Relaxed surfaces of AgBa2O2Br2 (I4/mmm)

Miller indices refer to the conventional cell with roughly a = 4.4 Å, c = 17.7 Å. A slab's termination, or an adsorbate's site, needn't be the most stable one. Unless it was free, the lattice is the bulk crystal's, which may come from another functional.

A (001) slab (1 Ag, 2 Ba, 2 Br and 2 O atoms), relaxed in RPBE:
7
Lattice="4.3826 0 0 0 4.3826 0 0 0 22.4591" pbc="T T F"
Br 0 0 7.9
Ba 2.191 2.191 9.387
Ag 0 0 11.23
O 2.191 0 11.23
O 0 2.191 11.23
Ba 2.191 2.191 13.073
Br 0 0 14.559

A (001) slab with C added as an adsorbate (2 Ag, 4 Ba, 4 Br, 1 C and 4 O atoms), relaxed in RPBE with the first 10 atoms held:
15
Lattice="4.3826 4.3826 0 -4.3826 4.3826 0 0 0 22.4591" pbc="T T F"
Br 0 0 6.65
Br 0 4.383 6.65
Ba -2.191 2.191 8.137
Ba 2.191 2.191 8.137
Ag 0 0 9.98
O 0 2.191 9.98
O -2.191 4.383 9.98
Ag 0 4.383 9.98
O 2.191 4.383 9.98
O 0 6.574 9.98
Ba -2.177 2.211 11.75
Ba -2.177 6.554 11.75
C -4.008 4.383 12.589
Br -0.05 4.383 13.397
Br 3.725 4.383 14.197

A (001) slab with C added as an adsorbate (2 Ag, 4 Ba, 4 Br, 1 C and 4 O atoms), relaxed in RPBE with the first 10 atoms held:
15
Lattice="4.3826 4.3826 0 -4.3826 4.3826 0 0 0 22.4591" pbc="T T F"
Br 0 0 6.65
Br 0 4.383 6.65
Ba -2.191 2.191 8.137
Ba 2.191 2.191 8.137
Ag 0 0 9.98
O 0 2.191 9.98
O -2.191 4.383 9.98
Ag 0 4.383 9.98
O 2.191 4.383 9.98
O 0 6.574 9.98
Ba 2.181 2.181 11.719
Ba -2.148 2.235 11.783
C 0.236 0.236 12.648
Br -0.004 4.378 13.395
Br 3.961 3.961 14.306

A (001) slab (2 Ag, 4 Ba, 4 Br and 4 O atoms), relaxed in RPBE with the first 10 atoms held:
14
Lattice="4.3826 4.3826 0 -4.3826 4.3826 0 0 0 22.4591" pbc="T T F"
Br 0 0 6.65
Br 0 4.383 6.65
Ba -2.191 2.191 8.137
Ba 2.191 2.191 8.137
Ag 0 0 9.98
O 0 2.191 9.98
O -2.191 4.383 9.98
Ag 0 4.383 9.98
O 2.191 4.383 9.98
O 0 6.574 9.98
Ba -2.191 2.192 11.82
Ba -2.191 6.573 11.82
Br -4.378 4.383 13.305
Br 0.002 4.383 13.311

A (001) slab with H added as an adsorbate (2 Ag, 4 Ba, 4 Br, 1 H and 4 O atoms), relaxed in RPBE with the first 10 atoms held:
15
Lattice="4.3826 4.3826 0 -4.3826 4.3826 0 0 0 22.4591" pbc="T T F"
Br 0 0 6.65
Br 0 4.383 6.65
Ba -2.191 2.191 8.137
Ba 2.191 2.191 8.137
Ag 0 0 9.98
O 0 2.191 9.98
O -2.191 4.383 9.98
Ag 0 4.383 9.98
O 2.191 4.383 9.98
O 0 6.574 9.98
Ba 2.183 2.185 11.558
Ba 2.183 6.58 11.558
Br 0.148 4.383 13.616
H -1.772 4.383 14.2
Br -3.299 4.383 14.432

A (001) slab with H added as an adsorbate (2 Ag, 4 Ba, 4 Br, 1 H and 4 O atoms), relaxed in RPBE with the first 10 atoms held:
15
Lattice="4.3826 4.3826 0 -4.3826 4.3826 0 0 0 22.4591" pbc="T T F"
Br 0 0 6.65
Br 0 4.383 6.65
Ba -2.191 2.191 8.137
Ba 2.191 2.191 8.137
Ag 0 0 9.98
O 0 2.191 9.98
O -2.191 4.383 9.98
Ag 0 4.383 9.98
O 2.191 4.383 9.98
O 0 6.574 9.98
Ba -2.191 2.206 11.559
Ba -2.191 6.56 11.559
Br -3.915 4.381 13.927
Br -0.468 4.381 13.927
H -2.191 4.38 14.025

A (001) slab with OH added as an adsorbate (2 Ag, 4 Ba, 4 Br, 1 H and 5 O atoms), relaxed in RPBE with the first 10 atoms held:
16
Lattice="4.3826 4.3826 0 -4.3826 4.3826 0 0 0 22.4591" pbc="T T F"
Br 0 0 6.65
Br 0 4.383 6.65
Ba -2.191 2.191 8.137
Ba 2.191 2.191 8.137
Ag 0 0 9.98
O 0 2.191 9.98
O -2.191 4.383 9.98
Ag 0 4.383 9.98
O 2.191 4.383 9.98
O 0 6.574 9.98
Ba -2.127 2.192 11.817
Ba 2.127 2.192 11.817
O 0 2.187 13.429
Br 0 4.927 13.668
Br 0 8.21 13.67
H 0 2.186 14.4

A (001) slab with OH added as an adsorbate (2 Ag, 4 Ba, 4 Br, 1 H and 5 O atoms), relaxed in RPBE with the first 10 atoms held:
16
Lattice="4.3826 4.3826 0 -4.3826 4.3826 0 0 0 22.4591" pbc="T T F"
Br 0 0 6.65
Br 0 4.383 6.65
Ba -2.191 2.191 8.137
Ba 2.191 2.191 8.137
Ag 0 0 9.98
O 0 2.191 9.98
O -2.191 4.383 9.98
Ag 0 4.383 9.98
O 2.191 4.383 9.98
O 0 6.574 9.98
Ba -2.193 2.196 11.855
Ba 2.185 2.196 12.038
Br -0.005 0.006 13.19
Br 0.001 4.387 13.183
O 2.17 2.201 14.55
H 1.938 2.402 15.471

A (211) slab (12 Ag, 24 Ba, 24 Br and 24 O atoms), relaxed in r2SCAN+rVV10:
84
Lattice="9.6542 0 0 -3.8617 17.0677 0 0 0 27.3107" pbc="T T F"
Br 3.006 10.985 8.136
Ba 2.819 15.488 8.213
O -2.01 16.879 8.225
Br 0.046 3.337 8.359
Ba -0.206 6.785 8.42
Br 3.057 5.949 8.479
Ag 2.813 8.515 8.832
Ag 5.76 17.057 8.879
Br 5.585 13.819 9.03
O 0.919 16.782 9.049
O 7.486 8.201 9.206
Ba 2.929 1.718 9.321
Ba 5.888 10.354 9.713
Ba -1.104 15.29 9.937
O 3.856 16.944 9.892
O 0.826 8.313 10.072
Br 5.744 3.354 10.205
Ba 5.715 6.72 10.29
Br -0.976 11.821 10.356
Ag 5.78 0.164 10.767
O 0.973 0.191 10.88
Ag -1.049 8.665 10.921
O 3.979 8.685 10.86
Br 1.956 14.019 10.979
Ba 8.689 2.09 11.313
Br -0.996 5.556 11.278
Ba 1.904 10.545 11.413
O 3.913 0.291 11.704
O 6.788 8.901 11.884
Ba 4.855 15.552 11.927
Br 1.989 3.564 12.135
Ba 1.937 7.032 12.065
Br 4.826 12.045 12.341
O 6.775 0.461 12.579
Ag 1.953 0.431 12.687
O -0.035 8.987 12.712
Ag 4.824 8.963 12.799
Br -1.952 14.385 13.122
Br 4.829 5.858 13.219
Ba 4.833 2.319 13.282
Ba -1.918 10.917 13.518
O 0.046 0.572 13.649
O 2.85 9.054 13.662
Ba 0.953 15.777 13.793
Ba 7.718 7.307 14.029
Br 7.721 3.768 14.092
Br 0.987 12.309 14.189
Ag 7.727 0.663 14.512
O 2.931 0.639 14.599
Ag 0.943 9.195 14.623
O 5.775 9.165 14.731
Br 3.862 14.649 14.97
Ba 0.96 2.594 15.246
Br 0.907 6.062 15.175
O 5.762 0.725 15.427
Ba 3.834 11.142 15.384
O -1.017 9.335 15.607
Ba -2.87 16.149 15.898
Br 3.892 4.07 16.033
Ba 3.862 7.536 15.997
Br 6.733 12.675 16.332
Ag 3.945 0.961 16.39
O 1.924 9.435 16.431
O 8.572 0.941 16.451
Ag 6.77 9.462 16.543
Ba 6.835 2.906 17.02
Br 0.01 14.873 16.955
Br 6.806 6.272 17.105
O 2.07 1.313 17.238
O 4.833 9.749 17.419
Ba 0.138 11.404 17.373
Ba 2.801 16.34 17.597
Ba -0.033 7.908 17.99
O 5.064 1.425 18.104
O -1.885 9.912 18.261
Br 3.104 12.875 18.28
Ag 2.929 9.636 18.431
Ag 0.084 1.111 18.478
Br -0.16 3.677 18.832
Ba 3.102 2.841 18.891
Br 2.85 6.29 18.952
O 1.045 9.815 19.086
Ba 5.87 11.206 19.097
Br 5.683 15.709 19.175

A (114) slab (5 Ag, 10 Ba, 10 Br and 10 O atoms), relaxed in r2SCAN+rVV10 with the first 12 atoms held:
35
Lattice="6.1058 0 0 3.0529 10.4487 0 0 0 27.5451" pbc="T T F"
O 4.579 7.773 11.616
O 7.632 7.773 11.616
Ba 6.106 5.431 11.811
Br 3.053 0.765 12.213
Ag 3.053 6.881 12.855
Br 6.106 2.548 13.497
Ba 6.106 8.33 13.899
O 4.579 5.989 14.094
O 7.632 5.989 14.094
Ba 3.053 3.647 14.288
Br 3.053 9.429 14.69
Ag 6.106 5.097 15.332
Br 6.106 2.547 7.442
Ag 6.106 0.16 8.097
Br 6.106 6.186 8.574
Ba 3.053 1.209 8.937
Ba 3.053 7.366 9.362
O 4.538 9.691 9.389
O 7.674 9.691 9.389
Ag 6.106 8.651 10.385
Br 3.053 4.217 10.766
Ba 3.053 10.118 11.564
Br 3.053 0.643 15.854
O 1.583 4.213 16.54
O 4.522 4.213 16.54
Ba 3.053 6.567 16.531
Ba 6.106 1.698 16.696
Br 6.106 7.555 17.309
Ag 3.053 3.304 17.674
O 1.598 2.333 18.659
O 4.508 2.333 18.659
Br 3.053 9.526 18.695
Ba 6.106 4.442 18.893
Ba 3.053 0.341 19.149
Br 3.053 5.695 19.747

A (112) slab (4 Ag, 8 Ba, 8 Br and 8 O atoms), relaxed in r2SCAN+rVV10 with the first 12 atoms held:
28
Lattice="6.1058 0 0 0 9.012 0 0 0 26.6844" pbc="T T F"
Br 0 0.887 11.231
O 1.526 6.426 11.603
O 4.579 6.426 11.603
Br 3.053 2.954 11.976
Ba 0 4.228 12.434
Ag 3.053 5.909 13.04
Ba 0 7.59 13.645
Br 3.053 8.864 14.104
O 1.526 5.392 14.476
O 4.579 5.392 14.476
Br 0 1.92 14.848
Ba 3.053 3.194 15.307
Br 3.053 1.638 7.936
Ba 0 0.301 8.015
O 1.45 7.503 9.027
O 4.656 7.503 9.027
Br 0 3.931 9.054
Ba 3.053 5.388 9.402
Ag 0 6.896 10.27
Ba 3.053 8.715 10.723
Ag 0 4.927 15.903
Ba 3.053 6.453 16.55
Br 0 7.96 17.137
O 1.561 4.249 17.198
O 4.545 4.249 17.198
Ba 0 2.382 18.046
Ag 3.053 3.681 18.705
Br 3.053 1.256 19.464

A (114) slab (10 Ag, 20 Ba, 20 Br and 20 O atoms), relaxed in r2SCAN+rVV10 with the first 20 atoms held:
70
Lattice="6.1058 0 0 0 20.8975 0 0 0 28.1871" pbc="T T F"
Br 3.053 0.765 12.213
Br 0 11.213 12.213
Ag 3.053 6.881 12.855
Ag 0 17.329 12.855
Br 0 2.548 13.497
Br 3.053 12.997 13.497
Ba 0 8.33 13.899
Ba 3.053 18.779 13.899
O 1.526 5.989 14.094
O 4.579 5.989 14.094
O 1.526 16.437 14.094
O 4.579 16.437 14.094
Ba 3.053 3.647 14.288
Ba 0 14.096 14.288
Br 3.053 9.429 14.69
Br 0 19.878 14.69
Ag 0 5.097 15.332
Ag 3.053 15.545 15.332
Br 3.053 0.764 15.974
Br 0 11.213 15.974
Br 0 2.48 7.282
Ag 0 0.148 8.084
Br 0 6.097 8.528
Br 3.053 16.736 8.47
Ba 3.053 1.234 8.911
Ba 0 11.534 8.953
Ba 3.053 7.453 9.27
Br 3.053 12.842 9.43
Ba 0 17.82 9.361
O 1.49 20.168 9.4
O 4.615 20.168 9.4
O 1.461 9.553 9.461
O 4.645 9.553 9.461
Ag 3.053 19.122 10.391
Ag 0 8.602 10.463
Br 3.053 4.216 10.782
Br 0 14.809 10.866
Ba 3.053 10.23 11.451
O 1.474 7.707 11.612
O 4.632 7.707 11.612
O 1.541 18.236 11.618
O 4.565 18.236 11.618
Ba 0 20.568 11.554
Ba 3.053 15.855 11.717
Ba 0 5.46 11.757
Ba 0 16.967 16.43
Ba 3.053 6.571 16.47
Ba 0 1.858 16.633
O 1.541 4.19 16.569
O 4.565 4.19 16.569
O 1.474 14.719 16.575
O 4.632 14.719 16.575
Ba 3.053 12.196 16.736
Br 0 7.617 17.321
Br 3.053 18.211 17.405
Ag 0 13.824 17.724
Ag 3.053 3.304 17.796
O 1.461 12.873 18.726
O 4.645 12.873 18.726
O 1.49 2.258 18.787
O 4.615 2.258 18.787
Ba 0 4.607 18.826
Br 3.053 9.584 18.757
Ba 3.053 14.973 18.917
Ba 0 10.892 19.234
Ba 3.053 0.295 19.277
Br 3.053 5.69 19.717
Br 0 16.329 19.659
Ag 0 1.381 20.104
Br 0 19.947 20.905

A (211) slab (6 Ag, 12 Ba, 12 Br and 12 O atoms), relaxed in r2SCAN+rVV10 with the first 16 atoms held:
42
Lattice="9.012 0 0 -3.1027 9.142 0 0 0 27.1085" pbc="T T F"
Ba 4.228 7.552 11.535
O 7.461 3.552 11.737
Ba -1.422 8.693 11.939
Br 5.023 0.685 12.341
Ag 7.978 1.688 12.696
O 6.426 6.259 12.696
Br 1.921 2.691 13.051
Ba 5.263 3.825 13.453
O 5.392 8.967 13.655
Ba -0.388 4.966 13.857
Br 2.954 6.1 14.259
O 7.461 2.532 14.615
Ag 5.909 7.103 14.615
Br -0.148 8.106 14.97
Ba 6.297 0.098 15.372
O 6.426 5.24 15.574
O -0.532 1.734 8.289
Ba -0.459 6.833 8.335
Br 3.116 7.991 8.401
Ag 5.82 9.038 8.939
Br 2.959 0.852 9.026
O -1.286 4.619 9.113
Ba 6.32 2.168 9.426
O -2.334 7.306 9.936
Ba 0.734 3.154 9.957
Br 4.036 4.404 10.399
Ag 6.971 5.393 10.823
O 8.503 0.81 10.898
Br 0.961 6.407 11.198
Ba 0.598 1.243 15.881
Br 3.9 2.264 16.44
Ag 6.919 3.434 16.477
O 5.402 7.815 16.55
Br 0.901 4.419 17.055
Ba 4.112 5.514 17.152
O 7.309 1.53 17.336
Ba -1.442 6.555 17.634
O 6.151 4.428 18.269
Ag 4.918 8.809 18.558
Br 2.426 7.906 18.822
Ba 5.805 2.158 19.106
Br 1.418 0.257 19.316

A (312) slab (16 Ag, 32 Ba, 32 Br and 32 O atoms), relaxed in r2SCAN+rVV10 with the first 38 atoms held:
112
Lattice="13.6531 0 0 5.4612 17.1766 0 0 0 26.5836" pbc="T T F"
Br 1.365 3.752 11.445
Br 4.096 12.34 11.445
Ba 8.192 2.415 11.66
Ba 10.922 11.003 11.66
Ag 1.365 0.651 11.944
Ag 4.096 9.239 11.944
Ba 10.922 7.476 12.228
Ba 13.653 16.064 12.228
Br 4.096 6.139 12.443
Br 6.827 14.727 12.443
O 6.144 0.76 12.618
O 12.97 0.76 12.618
O 8.875 9.348 12.618
O 15.701 9.348 12.618
Br 10.922 3.969 12.792
Br 13.653 12.557 12.792
Ba 4.096 2.632 13.008
Ba 6.827 11.22 13.008
Ag 10.922 0.868 13.292
Ag 13.653 9.456 13.292
Ba 6.827 7.693 13.576
Ba 9.557 16.281 13.576
Br 13.653 6.356 13.791
Br 16.384 14.944 13.791
O 2.048 0.977 13.966
O 8.875 0.977 13.966
O 4.779 9.565 13.966
O 11.605 9.565 13.966
Br 6.827 4.186 14.14
Br 9.557 12.774 14.14
Ba 13.653 2.849 14.356
Ba 16.384 11.437 14.356
Ag 6.827 1.085 14.64
Ag 9.557 9.674 14.64
Ba 2.731 7.91 14.924
Ba 5.461 16.498 14.924
Br 9.557 6.573 15.139
Br 12.288 15.161 15.139
Br 7.3 16.834 6.616
Ag 13.349 0.014 7.835
Br 2.799 5.251 8.155
Ba 9.349 6.959 8.388
Ba 12.129 15.551 8.386
Br 9.383 3.231 8.6
Br 12.102 11.912 8.634
O 7.208 8.291 8.798
O 10.097 16.988 8.829
O 11.64 0.28 8.909
O 14.184 8.91 8.923
Ba 2.874 1.923 8.966
Ba 5.555 10.264 9.091
Ag 9.524 0.314 9.221
Ag 12.229 8.896 9.325
Br 12.198 5.791 9.517
Br 15.032 14.415 9.473
Ba 5.315 6.715 9.626
Ba 8.133 15.584 9.626
Br 8.036 12.159 9.906
O 7.481 0.082 10.007
O 0.801 0.336 9.952
O 10.208 8.658 9.97
O 3.619 8.831 9.956
Br 5.505 3.421 10.067
Ba 14.932 10.833 10.234
Ba 12.194 2.331 10.266
Ag 5.457 0.389 10.638
Ba 15.043 7.238 10.572
Ag 8.156 8.96 10.621
Ba 17.669 15.946 10.882
Br 10.87 14.429 11.15
Br 8.153 5.844 11.151
O 3.426 0.544 11.288
O 6.16 9.152 11.344
O 10.221 0.585 11.373
O 12.904 9.221 11.38
O 11.672 1.104 15.204
O 4.762 1.173 15.239
O 14.355 9.74 15.21
O 7.496 9.781 15.296
Br 2.77 4.481 15.432
Br 5.513 13.072 15.434
Ba 12.368 11.556 15.702
Ag 5.465 9.936 15.946
Ag 2.766 1.364 15.963
Ba 9.533 3.087 16.011
Ba 12.382 7.993 16.317
Ba 15.105 16.668 16.349
Br 5.418 6.904 16.517
O 7.303 1.493 16.628
O 0.714 1.667 16.614
O 10.121 9.988 16.631
O 3.441 10.243 16.577
Br 8.348 15.342 16.677
Ba 5.608 3.61 16.958
Ba 8.25 11.917 16.957
Br 12.377 4.534 17.066
Br 15.005 13.086 17.111
Ag 12.346 1.428 17.258
Ag 15.052 10.011 17.363
Ba 5.367 0.061 17.493
Ba 8.049 8.402 17.618
O 10.392 1.415 17.661
O 12.935 10.044 17.675
O 3.715 2.033 17.786
O 6.287 10.513 17.755
Br 17.935 15.589 17.949
Br 15.192 7.094 17.984
Ba 1.574 3.366 18.196
Ba 4.255 11.95 18.198
Br 8.123 5.073 18.429
Ag 11.227 10.311 18.749
Br 9.084 10.667 19.967

A (316) slab (9 Ag, 18 Ba, 18 Br and 18 O atoms), relaxed in r2SCAN+rVV10 with the first 24 atoms held:
63
Lattice="10.8856 0 0 -4.036 11.8105 0 0 0 26.7277" pbc="T T F"
Br 5.014 0.248 11.451
Ag 10.029 2.075 11.588
Br 4.159 3.901 11.725
Ba -1.392 5.542 12.04
O 8.745 0.452 12.203
O 1.284 6.358 12.203
Ba 3.96 7.173 12.365
Br -1.59 8.814 12.681
Ag 3.425 10.64 12.818
Br 1.59 0.656 12.954
Ba 6.925 2.297 13.27
O 9.601 3.112 13.432
O 2.141 9.018 13.432
Ba 1.392 3.928 13.595
Br 6.727 5.569 13.91
Ag 0.856 7.395 14.047
Br 5.871 9.221 14.184
Ba 0.321 10.862 14.499
O -0.428 5.772 14.662
O 2.997 11.678 14.662
Ba 9.709 0.683 14.824
Br 4.158 2.323 15.14
Ag 9.173 4.15 15.276
Br 3.303 5.976 15.413
Br 5.114 1.861 7.885
Ag 7.151 10.222 8.06
Ba -0.316 3.491 8.547
O 5.166 10.262 8.59
Br -1.321 10.469 8.56
Ba 4.494 4.983 8.718
O 2.174 3.974 8.824
Br -0.695 6.633 8.94
Ag 4.19 8.514 9.132
Ba 7.811 0.265 9.519
O -0.376 1.141 9.784
O 3.086 6.864 9.888
Ba 2.44 1.647 9.953
Br 7.627 3.568 10.086
Br 6.59 7.178 10.271
Ag 1.699 5.286 10.403
Ba 1.16 8.698 10.769
O 0.408 3.721 11.038
O 3.746 9.684 11.035
Ba 6.475 10.415 11.13
O 7.917 2.489 15.813
O 0.638 8.384 15.843
Ba -2.354 7.635 16.109
Ba 3.202 9.301 16.125
Ag 6.624 0.936 16.457
Br -2.271 10.927 16.563
Br 0.691 2.647 16.764
Ba 5.85 4.583 16.908
O 1.188 11.207 16.976
O 8.702 5.026 17.083
Ba 0.561 5.943 17.315
Ag 0.16 9.483 17.642
Br 5.72 7.654 17.775
Br 4.986 11.435 17.905
O 6.152 2.218 18.031
O -0.792 7.811 18.13
Ba 3.81 1.241 18.162
Ba 8.636 2.742 18.335
Br 3.233 4.353 18.987
